Relaxed surfaces of Lu2BC2 (I4/mmm)

Miller indices refer to the conventional cell with roughly a = 3.5 Å, c = 10.8 Å. A slab's termination, or an adsorbate's site, needn't be the most stable one. Unless it was free, the lattice is the bulk crystal's, which may come from another functional.

A (110) slab (6 B, 12 C and 12 Lu atoms), relaxed in PBEsol:
30
Lattice="4.8818 0 0 -2.4409 5.4008 0 0 0 27.4444" pbc="T T F"
B 0 0 7.597
C 0 1.489 7.61
C 2.441 3.912 7.61
Lu 2.441 1.647 7.694
Lu 0 3.754 7.694
C 2.441 1.502 10.039
C 0 3.899 10.039
B 2.441 0 10.051
Lu 0 1.6 10.087
Lu 2.441 3.801 10.087
B 0 0 12.485
C 0 1.498 12.505
Lu 2.441 1.61 12.503
Lu 0 3.79 12.503
C 2.441 3.903 12.505
C 2.441 1.498 14.94
Lu 0 1.61 14.942
Lu 2.441 3.79 14.942
C 0 3.903 14.94
B 2.441 0 14.959
B 0 0 17.394
C 0 1.502 17.406
Lu 2.441 1.6 17.358
Lu 0 3.801 17.358
C 2.441 3.899 17.406
B 2.441 0 19.848
C 2.441 1.489 19.834
Lu 0 1.647 19.751
Lu 2.441 3.754 19.751
C 0 3.912 19.834

A (211) slab (7 B, 14 C and 14 Lu atoms), relaxed in PBEsol:
35
Lattice="5.9267 0 0 2.911 7.1052 0 0 0 25.4823" pbc="T T F"
Lu 6.16 2.823 7.738
C 2.356 3.724 7.92
B 3.702 4.267 8.13
C 5.111 4.721 8.395
Lu 7.235 5.622 8.748
Lu 4.316 6.812 9.249
C 3.515 0.614 9.491
B 4.882 1.16 9.662
C 6.241 1.823 9.791
Lu 2.442 2.693 10.1
Lu 5.329 3.934 10.763
C 7.431 4.83 10.992
B 2.863 5.428 11.233
C 4.248 6.004 11.419
Lu 6.358 6.882 11.748
Lu 0.448 1.04 12.235
C 2.545 1.934 12.501
B 3.916 2.501 12.741
C 5.288 3.067 12.981
Lu 7.384 3.962 13.247
Lu 4.385 5.224 13.734
C 6.495 6.102 14.063
B 7.88 6.678 14.249
C 0.402 0.172 14.49
Lu 2.504 1.068 14.72
Lu 5.39 2.308 15.383
C 1.591 3.178 15.692
B 2.951 3.841 15.82
C 4.318 4.387 15.991
Lu 6.427 5.295 16.233
Lu 3.509 6.484 16.734
C 2.721 0.28 17.087
B 4.13 0.734 17.352
C 5.477 1.278 17.563
Lu 1.673 2.178 17.745
